Relaxed point defects in CoCu3Ga6 (P3m1)

Each is one defect in a periodic cell, named by the atoms that it adds and removes. Nearby atoms may have rearranged, and its site needn't be the most stable one. Unless it was free, the lattice is the bulk crystal's, which may come from another functional.

One interstitial H atom (Co4Cu12Ga24H), relaxed in r2SCAN with the lattice free:
41
Lattice="-4.1066 -7.1291 -0.0349 -0.0418 -0.0241 -9.8438 12.2921 7.0968 -9.7739" pbc="T T T"
Ga 8.162 2.323 -15.874
Ga 10.234 5.895 -15.864
Cu 10.199 3.504 -14.769
Ga 6.097 1.117 -14.074
Ga 8.125 4.677 -14.027
Cu 10.158 5.851 -13.358
Cu 8.145 2.292 -13.35
Ga 4.051 -0.029 -12.22
Ga 6.07 3.491 -12.22
Ga 12.169 7.012 -12.245
Ga 2.124 -1.313 -10.931
Ga 4.057 2.329 -10.891
Ga 8.164 2.467 -10.896
Ga 10.209 5.881 -10.88
Co 0.053 0.017 -9.912
Co -2.072 -3.571 -9.845
Co 4.11 -0.037 -9.81
Co 6.143 3.533 -9.804
Ga -0.011 -2.386 -9.503
Ga 6.167 1.155 -9.468
Ga 2.094 1.195 -9.302
Ga 8.213 4.728 -9.338
Cu 2.042 -1.211 -8.474
Cu 8.212 2.345 -8.439
Cu 4.138 2.375 -8.437
Cu 10.3 5.933 -8.432
Ga -2.058 -3.568 -7.452
Ga -0.002 -0.015 -7.463
Ga 4.12 -0.027 -7.417
Ga 6.155 3.54 -7.399
Ga 2.04 -1.218 -6.066
Ga 4.083 2.344 -6.037
Cu -0.01 -0.019 -5.007
Cu 4.081 -0.044 -4.96
Cu 6.132 3.527 -4.943
Ga -0.038 -2.404 -4.265
Ga 2.032 1.16 -4.199
Cu 2.005 -1.218 -3.541
Cu 4.087 2.346 -3.521
Ga -2.052 -3.602 -2.412
H 1.086 0.613 -1.029
